Relaxed structures from a DFT study of these cases:
- an O vacancy with added NH near the interface of amorphous Al2O3 on amorphous InGaZnO4
- an O vacancy near the interface of amorphous Al2O3 on amorphous InGaZnO4

They can include metastable forms and reference structures, such as a clean host or a free molecule. Learned potentials proposed many of the starting structures, and made any amorphous part.

A periodic cell (Al52Ga20HIn20NO157Zn20, charge +2), relaxed in HSE06:
271
Lattice="11 0 0 0 11 0 0 0 25.6374" pbc="T T T"
O 7.553 9.455 0.227
O 0.244 9.904 0.227
Ga 8.294 3.729 0.291
In 2.575 3.942 0.495
O 5.668 7.194 0.629
Zn 6.907 0.221 0.656
Zn 3.535 0.552 0.673
Ga 5.683 5.31 1.038
In 9.389 9.063 1.021
O 8.972 5.303 1.056
In 10.938 6.122 1.113
In 3.559 7.495 1.073
O 1.383 7.706 1.119
O 5.842 3.231 1.163
O 3.833 5.379 1.309
O 9.084 2.664 1.609
Zn 10.991 2.889 1.614
O 0.399 0.956 1.725
O 3.062 2.193 1.673
O 3.299 9.897 1.698
Zn 1.433 9.634 1.801
O 0.913 4.484 2.18
O 5.835 0.289 2.366
Ga 5.805 2.116 2.547
O 9.647 7.512 2.488
O 8.787 10.561 2.46
O 6.382 5.588 2.83
Zn 8.436 5.78 2.897
Ga 10.35 0.291 3.051
O 4.28 7.726 3.07
Ga 2.861 2.018 3.462
Zn 8.871 2.87 3.506
O 0.379 9.71 3.466
In 4.232 9.896 3.543
O 1.087 6.719 3.741
O 7.155 2.115 3.816
O 4.614 2.679 3.877
Zn 4.992 4.691 3.923
Ga 10.727 7.941 3.912
Ga 1.355 4.88 3.96
In 7.368 10.902 4.089
O 9.34 4.561 4.243
In 6.028 7.347 4.237
O 1.645 3.023 4.345
Zn 2.91 7.11 4.291
O 2.908 0.435 4.434
O 10.118 1.441 4.467
O 5.993 9.404 4.468
O 3.223 5.176 4.561
O 7.9 6.919 4.973
Zn 1.479 10.03 5.048
O 2.975 8.846 5.146
Ga 5.846 2.453 5.422
O 6.204 4.28 5.491
O 8.734 10.052 5.465
Zn 0.179 2.919 5.641
O 10.653 8.129 5.708
O 6.642 0.89 5.898
O 0.887 4.899 5.931
In 8.28 5.032 5.925
O 5.054 6.887 6.082
In 9.808 0.492 6.436
In 2.828 4.054 6.366
Zn 2.92 0.92 6.505
In 8.657 8.225 6.518
O 4.277 2.369 6.553
Zn 0.302 6.568 6.683
O 0.804 10.688 6.736
In 3.925 8.352 6.929
O 9.84 2.558 7.032
O 1.634 2.438 7.124
Zn 5.677 5.426 7.282
O 9.405 6.335 7.328
O 4.172 10.501 7.304
O 1.8 7.707 7.632
In 6.484 10.835 7.621
O 7.485 4.392 7.754
O 7.081 8.831 7.792
O 4.047 4.531 7.971
Ga 0.931 9.333 7.996
O 8.544 0.386 8.131
Ga 4.595 2.759 8.425
In 8.188 2.538 8.491
O 6.192 1.815 8.57
In 0.31 3.023 8.695
O 10.272 9.048 8.735
Zn 8.587 5.524 8.973
O 4.168 8.363 9.045
O 6.037 6.205 9.142
Ga 3.95 10.314 9.152
O 2.086 9.952 9.366
O 3.543 1.379 9.525
Zn 2.404 7.302 9.492
O 9.538 3.813 9.581
In 6.285 8.198 9.628
O 10.932 1.224 9.69
O 5.742 10.376 9.775
Zn 1.684 0.75 9.945
O 1.843 3.601 9.998
In 9.438 10.863 9.97
O 4.927 3.472 10.232
O 8.475 7.03 10.235
Ga 10.156 7.831 10.181
Ga 5.003 5.283 10.322
O 0.655 6.787 10.374
Zn 6.198 1.256 10.53
O 8.14 1.465 10.555
O 3.38 6.234 10.799
Ga 3.33 2.789 10.927
H 2.626 9.841 11.21
O 9.848 9.333 11.31
In 1.371 5.059 11.534
In 9.259 2.817 11.665
O 2.221 0.624 11.897
O 5.738 5.929 11.934
Zn 7.743 6.253 11.965
O 5.576 8.592 12.013
N 2.869 10.336 12.071
O 5.202 1.327 12.185
O 10.982 3.659 12.247
Ga 4.379 7.131 12.153
O 2.996 3.82 12.374
O 8.174 4.456 12.371
Zn 4.872 10.435 12.481
O 10.092 1.072 12.804
O 8.182 7.84 13.132
Ga 9.74 8.932 13.096
Ga 0.872 1.115 13.196
O 3.239 7.607 13.433
O 0.482 8.219 13.389
Ga 2.116 9.209 13.509
O 0.894 5.492 13.611
Ga 5.955 2.012 13.702
Ga 6.582 8.495 13.733
O 7.779 2.166 13.814
Zn 3.961 4.221 13.91
O 5.845 3.818 13.998
Al 0.103 3.962 14.034
Al 7.758 4.04 14.029
O 6.178 10.256 14.067
O 1.226 10.694 14.247
O 1.112 2.52 14.287
Al 0.636 6.894 14.567
O 9.436 9.902 14.592
In 9.251 1.017 14.81
O 9.468 3.856 14.805
O 7.444 5.574 14.985
O 5.709 7.63 15.197
O 3.062 9.273 15.184
O 4.079 5.739 15.278
Al 3.611 7.551 15.344
O 5.28 1.457 15.39
O 10.155 7.162 15.47
O 3.127 3.457 15.74
O 1.938 6.813 15.711
Al 6.137 10.938 15.706
Al 5.805 5.698 15.759
Al 1.899 10.41 15.893
Al 8.607 6.455 16.029
Al 9.832 8.904 15.998
Al 1.362 2.502 16.081
O 0.687 4.255 16.051
Al 2.383 5.093 16.102
O 7.783 0.293 16.239
O 2.27 1.033 16.369
O 10.517 1.883 16.372
O 8.211 8.21 16.387
Al 4.596 2.753 16.463
O 0.387 9.597 16.515
Al 9.783 3.56 16.641
O 5.72 4.12 16.742
O 5.498 9.73 16.8
Al 6.521 8.218 16.94
O 8.045 2.794 17.206
O 8.904 5.125 17.17
O 6.636 6.389 17.323
O 3.915 7.653 17.292
Al 7.258 4.32 17.597
O 2.667 10.139 17.713
Al 7.871 1.147 17.788
O 2.484 5.218 17.856
Al 4.154 9.296 17.858
O 4.26 1.976 17.98
O 1.503 2.602 18.065
Al 2.599 1.079 18.204
Al 0.917 9.549 18.227
Al 2.721 6.87 18.376
O 10.28 3.5 18.478
O 6.448 0.534 18.646
O 1.354 7.91 18.636
Al 10.864 1.806 18.714
Al 1.128 4.312 18.67
O 6.718 8.485 18.716
O 10.19 9.082 18.746
O 9.308 0.82 18.757
O 0.853 0.232 18.866
O 0.081 5.729 18.919
Al 7.179 6.768 19.138
Al 9.422 5.023 19.231
O 7.436 4.721 19.308
O 8.91 6.8 19.339
Al 10.652 7.411 19.347
Al 5.095 1.501 19.505
O 4.521 9.335 19.632
Al 9.445 10.334 19.715
Al 6.349 9.957 19.806
O 3.318 0.866 19.909
O 3.47 6.721 19.964
O 5.942 6.374 20.35
O 1.88 4.248 20.354
O 0.438 1.941 20.479
O 5.971 2.791 20.471
O 7.95 10.199 20.527
Al 0.943 0.218 20.765
Al 6.136 4.611 20.791
Al 4.842 7.752 20.752
O 2.006 9.751 20.844
O 5.545 0.34 20.894
O 9.753 4.679 20.957
Al 3.718 10.431 20.969
Al 2.949 5.473 21.085
O 0.06 7.449 21.065
O 10.392 10.447 21.144
Al 1.309 3.014 21.497
O 6.187 8.775 21.452
O 4.37 4.563 21.655
Al 6.586 1.649 21.823
Al 0.046 5.756 21.841
Al 1.627 8.166 21.784
O 3.597 8.287 21.996
Al 7.57 9.615 22.148
O 1.825 6.292 22.165
O 8.242 2.338 22.254
O 7.165 4.847 22.301
Al 8.843 4.187 22.4
O 2.686 2.453 22.515
O 0.991 0.477 22.565
O 0.457 3.999 22.645
O 3.845 10.931 22.768
Al 4.139 3.356 22.925
Al 10.585 10.248 22.906
O 6.983 0.106 23.018
O 9.039 9.07 22.999
O 5.59 2.367 23.139
O 9.763 5.909 23.107
Al 2.461 0.856 23.325
O 0.753 8.865 23.282
O 5.018 6.479 23.577
Al 4.133 7.946 23.626
Al 6.556 5.766 23.695
Al 5.337 10.855 23.731
Al 9.265 7.448 23.75
Al 8.682 1.711 23.864
O 9.976 0.528 24.201
O 9.311 3.52 24.198
O 7.567 7.16 24.186
O 5.356 9.148 24.236
Al 0.092 3.925 24.328
O 4.052 3.468 24.692
O 2.833 8.082 24.783
O 2.134 0.522 24.98
Al 5.708 2.645 25.02
Al 1.035 8.395 25.005
O 6.674 4.612 25.085
O 5.189 0.809 25.241
O 7.492 1.958 25.181
O 1.003 5.123 25.214
O 10.262 7.651 25.214
Al 6.536 8.217 25.175
O 0.583 2.568 25.336
Al 0.424 0.741 25.494
